Relaxed structures: Fm-3m RbBr(100) on R-3c GaBO3(10-14)

4 cells of RbBr(100) on 3 of GaBO3(10-14), with [001] along [20-2-1]; the film is strained by +3.2% and +0.0% in the plane and +0.0% along its normal. The learned potential PET-MAD placed the film on the substrate, for up to three pairs of terminations. DFT then relaxed up to 6 Å on each side of the interface, with the rest of the substrate held and the rest of the film rigid, and the same atoms of each slab alone.

The interface (42 B, 24 Br, 42 Ga, 126 O and 24 Rb atoms), relaxed in r2SCAN+rVV10:
258
Lattice="0 7.0777 0 -13.7152 0 0 0 0 50.4" pbc="T T F"
O -10.634 0.803 6.642
O -6.062 0.803 6.642
O -1.491 0.803 6.642
O -12.227 4.344 6.642
O -7.655 4.344 6.642
O -3.084 4.344 6.642
O -12.753 1.718 7.309
B -11.355 1.702 7.335
O -8.181 1.718 7.309
B -6.783 1.702 7.335
O -3.609 1.718 7.309
B -2.212 1.702 7.335
B -11.504 5.242 7.334
B -6.932 5.242 7.334
B -2.36 5.242 7.334
O -10.106 5.258 7.307
O -5.535 5.258 7.307
O -0.963 5.258 7.307
Ga -13.633 3.519 7.546
Ga -9.062 3.519 7.546
Ga -4.49 3.519 7.546
Ga -9.227 7.059 7.547
Ga -4.655 7.059 7.547
Ga -0.083 7.059 7.547
O -10.7 2.639 8.178
O -6.129 2.639 8.178
O -1.557 2.639 8.178
O -12.158 6.179 8.178
O -7.586 6.179 8.178
O -3.014 6.179 8.178
O -13.012 3.792 9.35
O -8.44 3.792 9.35
O -3.868 3.792 9.35
O -9.847 0.252 9.351
O -5.275 0.252 9.351
O -0.703 0.252 9.351
O -12.346 1.162 10.061
B -9.147 1.159 10.112
O -7.774 1.162 10.061
B -4.576 1.159 10.112
O -3.203 1.162 10.061
B -0.004 1.159 10.112
Ga -11.407 2.919 10.062
Ga -6.835 2.919 10.062
Ga -2.263 2.919 10.062
B -13.713 4.697 10.11
O -10.514 4.701 10.061
B -9.141 4.697 10.11
O -5.942 4.701 10.061
B -4.57 4.697 10.11
O -1.371 4.701 10.061
Ga -11.454 6.457 10.061
Ga -6.883 6.457 10.061
Ga -2.311 6.457 10.061
O -9.835 2.055 10.888
O -5.264 2.055 10.888
O -0.692 2.055 10.888
O -13.026 5.594 10.887
O -8.455 5.594 10.887
O -3.883 5.594 10.887
O -12.118 3.223 11.931
O -7.546 3.223 11.931
O -2.975 3.223 11.931
O -10.74 6.762 11.931
O -6.169 6.762 11.931
O -1.597 6.762 11.931
O -12.807 0.574 12.725
B -11.429 0.574 12.725
O -8.235 0.574 12.725
B -6.858 0.574 12.725
O -3.664 0.574 12.725
B -2.286 0.574 12.725
Ga -9.143 2.343 12.725
Ga -4.572 2.343 12.725
Ga 0 2.343 12.725
B -11.429 4.113 12.725
O -10.052 4.113 12.725
B -6.858 4.113 12.725
O -5.48 4.113 12.725
B -2.286 4.113 12.725
O -0.908 4.113 12.725
Ga -9.143 5.882 12.725
Ga -4.572 5.882 12.725
Ga 0 5.882 12.725
O -10.74 1.464 13.52
O -6.169 1.464 13.52
O -1.597 1.464 13.52
O -12.118 5.003 13.52
O -7.546 5.003 13.52
O -2.975 5.003 13.52
O -13.026 2.637 14.568
O -8.455 2.637 14.568
O -3.883 2.637 14.568
O -9.832 6.176 14.568
O -5.261 6.176 14.568
O -0.689 6.176 14.568
Ga -11.429 1.757 15.363
Ga -6.858 1.757 15.363
Ga -2.286 1.757 15.363
O -10.521 3.527 15.363
B -9.143 3.527 15.363
O -5.949 3.527 15.363
B -4.572 3.527 15.363
O -1.378 3.527 15.363
B 0 3.527 15.363
Ga -11.429 5.296 15.363
Ga -6.858 5.296 15.363
Ga -2.286 5.296 15.363
O -12.337 7.066 15.363
B -9.143 7.066 15.363
O -7.766 7.066 15.363
B -4.572 7.066 15.363
O -3.194 7.066 15.363
B 0 7.066 15.363
O -9.832 0.878 16.157
O -5.261 0.878 16.157
O -0.689 0.878 16.157
O -13.026 4.417 16.157
O -8.455 4.417 16.157
O -3.883 4.417 16.157
O -12.118 2.051 17.205
O -7.546 2.051 17.205
O -2.975 2.051 17.205
O -10.74 5.59 17.205
O -6.169 5.59 17.205
O -1.597 5.59 17.205
Ga -9.143 1.172 18
Ga -4.572 1.172 18
Ga 0 1.172 18
B -11.429 2.941 18
O -10.052 2.941 18
B -6.858 2.941 18
O -5.48 2.941 18
B -2.286 2.941 18
O -0.908 2.941 18
Ga -9.143 4.71 18
Ga -4.572 4.71 18
Ga 0 4.71 18
O -12.807 6.48 18
B -11.429 6.48 18
O -8.235 6.48 18
B -6.858 6.48 18
O -3.664 6.48 18
B -2.286 6.48 18
O -10.74 0.292 18.795
O -6.169 0.292 18.795
O -1.597 0.292 18.795
O -12.118 3.831 18.795
O -7.546 3.831 18.795
O -2.975 3.831 18.795
O -8.445 1.449 19.826
O -3.886 1.453 19.826
O -9.841 4.987 19.826
O -0.686 4.992 19.826
O -13.028 1.486 19.852
O -5.259 5.025 19.852
Ga -11.458 0.609 20.637
O -10.509 2.35 20.647
B -9.135 2.35 20.59
O -5.944 2.357 20.649
B -4.574 2.356 20.591
Ga -6.829 4.148 20.637
B -13.713 5.894 20.591
O -12.343 5.896 20.648
B -9.152 5.889 20.59
O -7.778 5.889 20.647
Ga -6.849 0.577 20.663
Ga -2.322 0.606 20.662
O -1.378 2.36 20.678
B 0.001 2.376 20.656
Ga -11.438 4.116 20.663
Ga -2.249 4.145 20.662
B -4.572 5.915 20.657
O -3.194 5.899 20.678
O -8.432 3.26 21.346
O -3.872 3.274 21.336
O -9.855 6.799 21.347
O -0.7 6.813 21.336
O -13.031 3.27 21.439
O -5.257 6.808 21.439
O -12.141 0.874 22.535
O -7.585 0.868 22.508
O -3.014 0.905 22.54
O -10.701 4.407 22.508
O -6.145 4.413 22.535
O -1.557 4.443 22.54
Ga -9.057 3.524 23.123
Ga -4.506 3.536 23.097
Ga -9.229 7.063 23.123
Ga -0.066 7.075 23.097
B -6.939 1.815 23.333
B -11.348 5.354 23.333
Ga -4.608 0.024 23.371
B -11.476 1.805 23.372
O -10.078 1.782 23.366
O -5.547 1.827 23.383
B -2.359 1.833 23.372
O -0.957 1.791 23.446
Ga -13.678 3.563 23.371
O -8.208 5.321 23.367
B -6.81 5.344 23.372
O -3.614 5.33 23.446
O -12.739 5.366 23.383
B -2.212 5.372 23.372
O -3.077 2.773 24.025
O -1.494 6.312 24.025
O -12.155 2.715 24.08
O -7.673 2.682 24.053
O -10.613 6.221 24.053
O -6.131 6.254 24.08
Br -3.999 0.454 26.048
Br -0.568 3.994 26.048
Rb -0.542 0.563 26.48
Rb -4.022 4.101 26.481
Rb -7.452 0.75 26.559
Rb -10.827 4.289 26.559
Br -10.877 0.809 26.857
Br -7.401 4.346 26.857
Rb -4.024 0.59 29.91
Br -0.626 0.593 29.916
Br -3.934 4.131 29.917
Rb -0.536 4.129 29.91
Br -7.381 0.687 30.022
Br -10.895 4.227 30.022
Rb -10.832 0.677 30.071
Rb -7.443 4.216 30.071
Br -10.852 0.632 33.403
Rb -7.423 0.632 33.403
Br -3.994 0.632 33.403
Rb -0.566 0.632 33.403
Rb -10.852 4.171 33.403
Br -7.423 4.171 33.403
Rb -3.994 4.171 33.403
Br -0.566 4.171 33.403
Rb -10.852 0.632 36.83
Br -7.423 0.632 36.83
Rb -3.994 0.632 36.83
Br -0.566 0.632 36.83
Br -10.852 4.171 36.83
Rb -7.423 4.171 36.83
Br -3.994 4.171 36.83
Rb -0.566 4.171 36.83
Br -10.857 0.63 40.26
Rb -7.412 0.64 40.267
Br -3.999 0.63 40.26
Rb -0.554 0.64 40.267
Rb -10.841 4.179 40.267
Br -7.428 4.168 40.26
Rb -3.983 4.179 40.267
Br -0.57 4.168 40.26
Rb -10.852 0.631 43.676
Br -7.423 0.629 43.678
Rb -3.994 0.631 43.676
Br -0.566 0.629 43.678
Br -10.852 4.168 43.678
Rb -7.423 4.17 43.676
Br -3.995 4.168 43.678
Rb -0.565 4.17 43.676

The strained slab of Fm-3m RbBr(100) alone (24 Br and 24 Rb atoms), relaxed in r2SCAN+rVV10:
48
Lattice="0 7.0777 0 -13.7152 0 0 0 0 30.24" pbc="T T F"
Br -10.849 0.674 6.562
Rb -7.419 0.669 6.562
Br -3.993 0.671 6.563
Rb -0.561 0.667 6.564
Rb -10.85 4.208 6.566
Br -7.428 4.211 6.556
Rb -4 4.222 6.56
Br -0.568 4.21 6.56
Rb -10.848 0.662 9.963
Br -7.419 0.66 9.975
Rb -3.984 0.652 9.969
Br -0.561 0.662 9.98
Br -10.844 4.205 9.977
Rb -7.413 4.193 9.968
Br -3.987 4.199 9.978
Rb -0.558 4.193 9.966
Br -10.854 0.651 13.41
Rb -7.425 0.651 13.41
Br -3.996 0.651 13.41
Rb -0.567 0.651 13.41
Rb -10.854 4.19 13.41
Br -7.425 4.19 13.41
Rb -3.996 4.19 13.41
Br -0.567 4.19 13.41
Rb -10.854 0.651 16.837
Br -7.425 0.651 16.837
Rb -3.996 0.651 16.837
Br -0.567 0.651 16.837
Br -10.854 4.19 16.837
Rb -7.425 4.19 16.837
Br -3.996 4.19 16.837
Rb -0.567 4.19 16.837
Br -10.858 0.649 20.266
Br -4 0.649 20.266
Rb -7.413 0.659 20.273
Rb -0.556 0.659 20.273
Rb -10.842 4.198 20.273
Br -7.429 4.188 20.266
Rb -3.985 4.198 20.273
Br -0.572 4.188 20.266
Br -7.425 0.649 23.684
Br -0.568 0.649 23.684
Rb -10.853 0.65 23.683
Rb -3.996 0.65 23.683
Br -10.854 4.188 23.684
Rb -7.424 4.189 23.683
Br -3.996 4.188 23.684
Rb -0.567 4.189 23.683
